Relaxed structures: I4122 CdAs2(100) on Fm-3m SnTe(111)

1 cell of CdAs2(100) on 2 of SnTe(111), with [001] along [1-10]; the film is strained by −2.9% and −4.7% in the plane and +5.1% along its normal. The learned potential PET-MAD placed the film on the substrate, for up to three pairs of terminations. DFT then relaxed up to 6 Å on each side of the interface, with the rest of the substrate held and the rest of the film rigid, and the same atoms of each slab alone.

The interface (24 As, 12 Cd, 14 Sn and 14 Te atoms), relaxed in r2SCAN+rVV10:
64
Lattice="-2.2405 3.8807 0 -6.7216 -3.8807 0 0 0 64" pbc="T T F"
Sn -4.539 2.552 6.796
Te -4.44 -2.551 8.326
Te -2.269 1.279 8.267
Sn -4.535 -0.024 10.015
Sn -2.271 3.855 10.322
Te -6.744 -1.305 11.984
Te -2.204 -1.267 12.052
Sn -4.481 -2.587 13.857
Sn -2.24 1.294 13.857
Te -4.481 0 15.687
Te 0 0 15.687
Sn -6.722 -1.294 17.516
Sn -2.24 -1.294 17.516
Te -4.481 -2.587 19.346
Te -2.24 1.294 19.346
Sn -4.481 0 21.175
Sn 0 0 21.175
Te -6.722 -1.294 23.004
Te -2.24 -1.294 23.004
Sn -4.481 -2.587 24.834
Sn -2.24 1.294 24.834
Te -6.713 -3.871 26.654
Te -4.469 0.011 26.677
Sn -2.394 -1.298 28.426
Sn -6.781 -1.439 28.543
Te -2.286 1.247 30.341
Te -6.707 1.271 30.269
Cd -0.368 -0.098 31.895
Sn -4.362 -0.872 32.6
As -7.106 -0.882 33.107
As -1.243 1.146 34.438
As -6.425 0.911 34.582
As -6.147 -2.855 36.04
Cd -2.442 2.385 36.525
Cd -5.278 -0.403 36.65
As -2.717 -0.901 37.228
As -1.961 0.863 38.722
As -5.737 1.228 38.719
As -3.852 1.049 40.239
Cd -4.67 -1.42 40.804
Cd -0.774 -0.366 40.797
As -7.207 -0.896 41.42
As -6.442 0.863 42.926
As -1.256 1.228 42.923
As -6.092 -2.832 44.443
Cd -5.255 -0.366 45.001
Cd -2.429 2.461 45.007
As -2.726 -0.896 45.623
As -1.961 0.863 47.129
As -5.737 1.228 47.126
As -3.852 1.049 48.646
Cd -4.67 -1.42 49.211
Cd -0.774 -0.366 49.204
As -7.207 -0.896 49.827
As -6.442 0.863 51.333
As -1.256 1.228 51.33
As -6.091 -2.846 52.834
Cd -5.091 -0.389 53.247
Cd -2.29 2.434 53.585
As -2.638 -0.846 54.072
As -5.644 1.159 55.449
As -1.857 0.833 55.668
As -3.785 1.332 57.07
Cd -4.454 -1.153 57.217

The strained slab of I4122 CdAs2(100) alone (24 As and 12 Cd atoms), relaxed in r2SCAN+rVV10:
36
Lattice="-2.2405 3.8807 0 -6.7216 -3.8807 0 0 0 38.4" pbc="T T F"
Cd -2.587 3.634 7.026
As -6.87 -0.997 7.147
As -6.4 0.981 8.54
As -1.304 1.392 8.758
As -6.004 -2.793 10.155
Cd -5.221 -0.231 10.602
Cd -2.36 2.632 10.981
As -2.743 -0.882 11.393
As -1.964 0.865 12.894
As -5.74 1.229 12.891
As -3.855 1.05 14.411
Cd -4.673 -1.418 14.976
Cd -0.777 -0.365 14.969
As -7.21 -0.894 15.591
As -6.445 0.865 17.097
As -1.259 1.229 17.094
As -6.095 -2.83 18.614
Cd -5.258 -0.365 19.173
Cd -2.432 2.462 19.179
As -2.729 -0.894 19.795
As -1.964 0.865 21.301
As -5.74 1.229 21.298
As -3.855 1.05 22.818
Cd -4.673 -1.418 23.383
Cd -0.777 -0.365 23.376
As -7.21 -0.894 23.998
As -6.445 0.865 25.504
As -1.259 1.229 25.501
As -6.093 -2.844 27.006
Cd -5.094 -0.387 27.419
Cd -2.293 2.435 27.756
As -2.641 -0.844 28.244
As -5.647 1.161 29.62
As -1.86 0.834 29.84
As -3.788 1.333 31.242
Cd -4.457 -1.151 31.389
